Relaxed surfaces of Sc5Pt5ZnPd4Sn4 (R3m)

Miller indices refer to the conventional cell with roughly a = 4.6 Å, c = 55.8 Å. A slab's termination, or an adsorbate's site, needn't be the most stable one. Unless it was free, the lattice is the bulk crystal's, which may come from another functional.

A (0001) slab (4 Pd, 5 Pt, 5 Sc, 4 Sn and 1 Zn atoms), relaxed in r2SCAN with the first 9 atoms held:
19
Lattice="4.5714 0 0 -2.2857 3.9589 0 0 0 31.8654" pbc="T T F"
Pt 0 2.639 12.121
Sc 0 0 13.16
Pt 2.286 1.32 14.101
Zn 0 2.639 14.922
Pt 0 0 15.854
Sc 2.286 1.32 16.753
Pd 0 2.639 17.687
Sn 0 0 18.694
Pd 2.286 1.32 19.645
Sn 0 0 7.484
Pt 2.286 1.32 8.426
Sc 0 2.639 9.222
Pd 0 0 10.305
Sn 2.286 1.32 11.2
Sc 0 2.639 20.594
Pd 0 0 21.49
Sn 2.286 1.32 22.562
Pt 0 2.639 23.474
Sc 0 0 24.264

A (0001) slab (4 Pd, 5 Pt, 5 Sc, 4 Sn and 1 Zn atoms), relaxed in r2SCAN with the first 9 atoms held:
19
Lattice="4.5714 0 0 -2.2857 3.9589 0 0 0 32.6753" pbc="T T F"
Sn 0 2.639 12.274
Pt 0 0 13.175
Sc 2.286 1.32 14.179
Sn 0 0 15.923
Pt 2.286 1.32 16.872
Sc 0 2.639 17.732
Pd 0 0 18.747
Sn 2.286 1.32 19.708
Pt 0 2.639 20.593
Pd 0 0 7.835
Sn 2.286 1.32 8.397
Pd 0 2.639 9.293
Sc 0 0 10.361
Pd 2.286 1.32 11.289
Sc 0 0 21.658
Pt 2.286 1.32 22.541
Zn 0 2.639 23.408
Pt 0 0 24.36
Sc 2.286 1.32 25.113

A (11-20) slab (20 Pd, 25 Pt, 25 Sc, 20 Sn and 5 Zn atoms), relaxed in r2SCAN:
95
Lattice="7.9179 0 0 2.6393 18.7094 0 0 0 24.0428" pbc="T T F"
Sn 2.561 4.67 7.18
Sn 5.281 0.854 7.339
Sn 5.386 12.028 7.261
Sn 2.645 15.863 7.315
Sc 7.902 2.823 7.416
Sc 7.977 13.993 7.357
Pd 5.18 3.638 7.492
Sc 5.227 6.597 7.523
Sc 2.727 10.059 7.488
Pd 2.794 13.064 7.525
Pd 5.28 14.845 7.483
Pt 2.697 1.864 7.552
Pt 7.957 16.843 7.619
Sc 5.358 17.798 7.561
Pt 7.897 5.616 7.671
Pt 2.469 7.37 7.733
Zn 7.892 8.331 7.657
Pd 7.928 11.034 7.654
Pt 5.384 9.298 7.784
Pd 6.688 13.088 9.639
Sn 1.294 0.894 9.69
Pt 6.642 1.857 9.677
Sc 3.933 2.636 9.719
Pd 1.324 3.714 9.695
Sn 6.479 4.621 9.702
Pt 3.798 5.382 9.654
Zn 3.917 8.334 9.741
Pd 4.081 11.214 9.688
Sn 9.328 12.169 9.671
Sc 4.025 14.02 9.699
Pd 9.274 14.936 9.668
Sn 6.614 15.886 9.716
Pt 3.988 16.872 9.713
Sc 9.248 17.835 9.725
Pt 1.45 9.366 9.786
Sc 1.207 6.613 9.919
Pt 6.442 7.453 9.857
Sc 6.701 10.177 9.877
Sn 5.285 0.89 12.021
Pt 2.587 1.844 12.021
Sc 7.854 2.729 12.021
Pd 5.107 3.708 12.021
Sn 2.468 4.718 12.021
Pt 7.584 5.58 12.021
Sc 4.998 6.518 12.021
Pt 2.573 7.794 12.021
Zn 7.88 8.389 12.021
Pt 5.279 9.22 12.021
Sc 2.792 10.379 12.021
Pd 8.121 11.165 12.021
Sn 5.396 12.172 12.021
Pd 2.693 13.182 12.021
Sc 7.95 14.028 12.021
Pd 5.269 15.03 12.021
Sn 2.621 15.975 12.021
Pt 7.885 16.857 12.021
Sc 5.262 17.864 12.021
Sc 1.207 6.613 14.124
Pt 6.442 7.453 14.186
Sc 6.701 10.177 14.166
Sc 3.933 2.636 14.324
Pd 1.324 3.714 14.348
Sn 6.479 4.621 14.34
Zn 3.917 8.334 14.302
Pt 1.45 9.366 14.256
Sc 4.025 14.02 14.344
Sn 6.614 15.886 14.327
Pt 3.988 16.872 14.33
Sc 9.248 17.835 14.318
Sn 1.294 0.894 14.353
Pt 6.642 1.857 14.366
Pt 3.798 5.382 14.389
Pd 4.081 11.214 14.355
Sn 9.328 12.169 14.372
Pd 6.688 13.088 14.404
Pd 9.274 14.936 14.375
Pt 2.469 7.37 16.31
Pt 5.384 9.298 16.259
Pt 7.897 5.616 16.372
Zn 7.892 8.331 16.385
Pd 7.928 11.034 16.389
Pt 7.957 16.843 16.424
Pt 2.697 1.864 16.491
Sc 5.227 6.597 16.52
Pd 2.794 13.064 16.518
Sc 5.358 17.798 16.482
Sc 7.902 2.823 16.627
Pd 5.18 3.638 16.551
Sc 2.727 10.059 16.554
Pd 5.28 14.845 16.56
Sn 5.281 0.854 16.704
Sc 7.977 13.993 16.686
Sn 2.645 15.863 16.728
Sn 5.386 12.028 16.782
Sn 2.561 4.67 16.863

A (0 1 -1 20) slab (20 Pd, 25 Pt, 25 Sc, 20 Sn and 5 Zn atoms), relaxed in r2SCAN with the first 19 atoms held:
95
Lattice="4.5714 0 0 0 32.3517 0 0 0 24.2118" pbc="T T F"
Sc 0 8.038 12.037
Pd 2.286 9.655 12.036
Sc 0 27.444 12.029
Zn 0 4.826 12.069
Pt 2.286 6.442 12.067
Sn 0 11.314 12.094
Pd 2.286 12.941 12.107
Sc 0 14.554 12.101
Pd 2.286 16.192 12.13
Pt 2.286 19.426 12.127
Sn 0 24.244 12.079
Pt 2.286 25.87 12.091
Pd 2.286 29.107 12.094
Sn 0 30.74 12.115
Pt 2.286 32.329 12.074
Sc 0 1.654 12.158
Pt 2.286 3.275 12.163
Sn 0 17.828 12.155
Sc 0 21.083 12.183
Sn 0 4.929 7.363
Sc 0 14.29 7.446
Sn 0 17.761 7.419
Sn 0 24.254 7.444
Sn 0 30.784 7.373
Sc 0 1.663 7.493
Sc 0 8.13 7.533
Sc 0 21.045 7.501
Pd 2.286 3.363 7.624
Zn 0 11.211 7.555
Pt 2.286 12.645 7.622
Pd 2.286 16.234 7.641
Pt 2.286 0.045 7.709
Pt 2.286 6.518 7.72
Pt 2.286 9.719 7.673
Pd 2.286 19.404 7.654
Pd 2.286 22.699 7.68
Pt 2.286 25.73 7.734
Sc 0 27.379 7.682
Sn 2.286 14.49 9.713
Pd 0 16.066 9.7
Pt 0 29.04 9.733
Sc 2.286 30.651 9.704
Sn 2.286 1.658 9.823
Pt 0 3.26 9.793
Pt 0 6.496 9.805
Zn 2.286 8.069 9.807
Pt 0 9.606 9.813
Sc 2.286 11.196 9.801
Pd 0 12.905 9.825
Sc 2.286 17.762 9.823
Pd 0 19.41 9.77
Sn 2.286 21.031 9.846
Pt 0 22.607 9.826
Sn 2.286 27.47 9.786
Pd 0 32.294 9.787
Sc 2.286 4.903 9.873
Sc 2.286 24.276 9.943
Sc 2.286 4.764 14.338
Sc 2.286 24.19 14.297
Pt 0 29.094 14.327
Pt 0 0.1 14.418
Zn 2.286 1.589 14.37
Pt 0 3.154 14.443
Pd 0 6.402 14.353
Sn 2.286 8.036 14.424
Pd 0 9.63 14.428
Sc 2.286 11.288 14.381
Pd 0 12.906 14.415
Sn 2.286 14.583 14.44
Sn 2.286 21.011 14.385
Pt 0 22.601 14.424
Sn 2.286 27.529 14.427
Sc 2.286 30.838 14.379
Pt 0 16.134 14.468
Sc 2.286 17.804 14.488
Pd 0 25.857 14.465
Pd 2.286 3.159 16.492
Pt 2.286 12.908 16.538
Pt 2.286 19.388 16.514
Pt 2.286 25.822 16.479
Pt 2.286 29.347 16.527
Pt 2.286 32.309 16.53
Pd 2.286 6.357 16.565
Pd 2.286 9.739 16.579
Sc 0 20.966 16.633
Pd 2.286 22.77 16.568
Zn 0 30.773 16.615
Sc 0 1.507 16.681
Sc 0 8.018 16.706
Sc 0 14.574 16.682
Sc 0 27.661 16.703
Sn 0 4.793 16.787
Sn 0 17.838 16.759
Sn 0 24.306 16.835
Sn 0 11.318 16.854

A (11-23) slab (20 Pd, 25 Pt, 25 Sc, 20 Sn and 5 Zn atoms), relaxed in r2SCAN with the first 36 atoms held:
95
Lattice="7.9179 0 0 -1.3196 18.8485 0 0 0 26.1399" pbc="T T F"
Pd 6.598 12.696 10.978
Sc 3.959 13.616 11.091
Pd 1.32 14.58 11.209
Sn 6.598 15.54 11.326
Pt 3.959 16.434 11.435
Sc 1.32 17.431 11.557
Sn 5.279 0.313 11.768
Pt 2.639 1.256 11.883
Sc 0 2.109 11.988
Pd 5.279 3.116 12.111
Sn 2.639 4.07 12.227
Pt 0 4.95 12.335
Sc 5.279 5.981 12.461
Pt 2.639 6.915 12.575
Zn 0 7.73 12.674
Pt 5.279 8.655 12.787
Sc 2.639 9.547 12.896
Pd 0 10.474 13.01
Sn 5.279 11.474 13.132
Pd 2.639 12.419 13.247
Sc 0 13.339 13.36
Pd 5.279 14.303 13.477
Sn 2.639 15.263 13.595
Pt 0 16.157 13.704
Sc 5.279 17.153 13.826
Sn 1.32 0.036 14.037
Pt 6.598 0.979 14.152
Sc 3.959 1.832 14.256
Pd 1.32 2.839 14.38
Sn 6.598 3.793 14.496
Pt 3.959 4.672 14.603
Sc 1.32 5.704 14.729
Pt 6.598 6.638 14.844
Zn 3.959 7.453 14.943
Pt 1.32 8.378 15.056
Sc 6.598 9.27 15.165
Sn 2.718 4.727 7.508
Sc 0.057 2.888 7.572
Pd 5.384 3.738 7.757
Pt 0.073 5.587 8.01
Sc 5.306 6.542 8.002
Pt 2.609 7.38 8.296
Zn 0.009 8.28 8.284
Sc 2.674 10.064 8.38
Sn 5.311 12 8.448
Pt 5.297 9.2 8.522
Pd -0.055 10.964 8.63
Pd 2.704 12.969 8.824
Sc 0 13.903 8.785
Sn 2.597 15.759 8.935
Pd 5.231 14.755 9.034
Sn 1.332 0.553 9.342
Pt -0.006 16.677 9.333
Sc 5.297 17.688 9.387
Pt 6.645 1.558 9.575
Sc 3.975 2.292 9.568
Pd 1.445 3.346 9.8
Sn 6.622 4.342 10.007
Pt 3.934 5.055 10.044
Sc 1.33 6.215 10.28
Pt 6.585 7.177 10.367
Zn 3.969 8.001 10.458
Pt 1.381 8.952 10.547
Sc 6.623 9.839 10.701
Pd 3.957 10.836 10.72
Sn 1.312 11.776 10.833
Pd 3.952 10.246 15.317
Sn 1.316 11.177 15.443
Pd 6.631 12.132 15.597
Sc 3.971 13.054 15.64
Pd 1.311 13.936 15.779
Sn 6.601 14.909 15.843
Pt 3.988 15.902 15.95
Sc 1.36 16.859 16.063
Sn 3.877 18.662 16.296
Pt 2.588 0.736 16.401
Sc -0.003 1.669 16.62
Pd 5.244 2.62 16.603
Pt 0.016 4.491 16.729
Sn 2.625 3.514 16.941
Pt 2.586 6.301 16.924
Sc 5.27 5.427 16.974
Zn 0 7.176 17.146
Pt 5.301 8.135 17.121
Sc 2.664 8.931 17.418
Pd -0.045 9.875 17.42
Pd 2.715 11.857 17.678
Sn 5.301 10.815 17.841
Pd 5.226 13.599 17.935
Sc 0.014 12.739 17.978
Pt 0.044 15.608 18.016
Sn 2.617 14.605 18.232
Sc 5.345 16.475 18.189
Pt 6.706 0.24 18.429
Sn -0.013 18.278 18.48

A (0 1 -1 11) slab (16 Pd, 20 Pt, 20 Sc, 16 Sn and 4 Zn atoms), relaxed in r2SCAN with the first 30 atoms held:
76
Lattice="4.5714 0 0 2.2857 23.6804 0 0 0 28.4193" pbc="T T F"
Sc 2.286 6.386 11.713
Pd 4.571 21.754 11.946
Zn 4.571 13.286 12.057
Pt 4.571 4.897 12.229
Sc 2.286 20.178 12.393
Pt 2.286 11.829 12.596
Sn 2.286 3.338 12.69
Pd 4.571 18.636 12.867
Sc 4.571 10.276 13.062
Sn 2.286 17.076 13.327
Pt 2.286 8.646 13.468
Sc 2.286 0.342 13.706
Pd 4.571 15.471 13.752
Sn 4.571 7.138 13.967
Pt 2.286 22.421 14.133
Sc 2.286 13.924 14.222
Pd 2.286 5.569 14.421
Sn 4.571 20.9 14.623
Pt 4.571 12.405 14.714
Sc 4.571 3.959 14.841
Pd 2.286 19.327 15.073
Zn 2.286 10.859 15.184
Pt 2.286 2.471 15.357
Sc 4.571 17.751 15.521
Pt 4.571 9.402 15.724
Sn 4.571 0.911 15.817
Pd 2.286 16.209 15.995
Sc 2.286 7.85 16.19
Sn 4.571 14.649 16.454
Pt 4.571 6.22 16.595
Sc 2.286 4.945 7.788
Pt 4.571 3.461 8.137
Sn 2.286 1.921 8.241
Sc 4.571 8.856 8.733
Pd 4.571 0.545 8.928
Pt 2.286 7.317 9.104
Zn 2.286 15.505 9.204
Sc 4.571 22.607 9.239
Sn 4.571 5.81 9.563
Pt 4.571 14.165 9.652
Pd 2.286 21.104 9.849
Sc 2.286 12.629 9.882
Sn 4.571 19.495 10.133
Pt 4.571 11.07 10.327
Sc 4.571 2.74 10.643
Sn 2.286 9.581 10.748
Pd 2.286 17.937 10.691
Pt 2.286 1.109 11.023
Sc 4.571 16.353 11.035
Pd 4.571 8.051 11.386
Sn 2.286 23.292 11.489
Pt 2.286 14.757 11.683
Sc 2.286 21.546 16.848
Pd 2.286 13.093 16.903
Sn 2.286 4.736 17.086
Sc 4.571 11.543 17.326
Pt 4.571 19.992 17.263
Pd 4.571 3.146 17.554
Pt 2.286 10.057 17.8
Sn 2.286 18.438 17.816
Sc 2.286 1.543 17.929
Pd 4.571 16.868 18.079
Zn 4.571 8.491 18.17
Pt 4.571 0.023 18.503
Sc 2.286 15.324 18.672
Pt 2.286 6.957 18.867
Sn 4.571 22.208 18.862
Pd 4.571 13.742 19.017
Sc 4.571 5.459 19.374
Pt 2.286 3.695 19.544
Sn 2.286 12.307 19.676
Pd 4.571 10.754 19.815
Pd 2.286 0.803 20.343
Sn 4.571 2.282 20.251
Sc 2.286 9.161 20.41
Pt 4.571 7.892 20.587
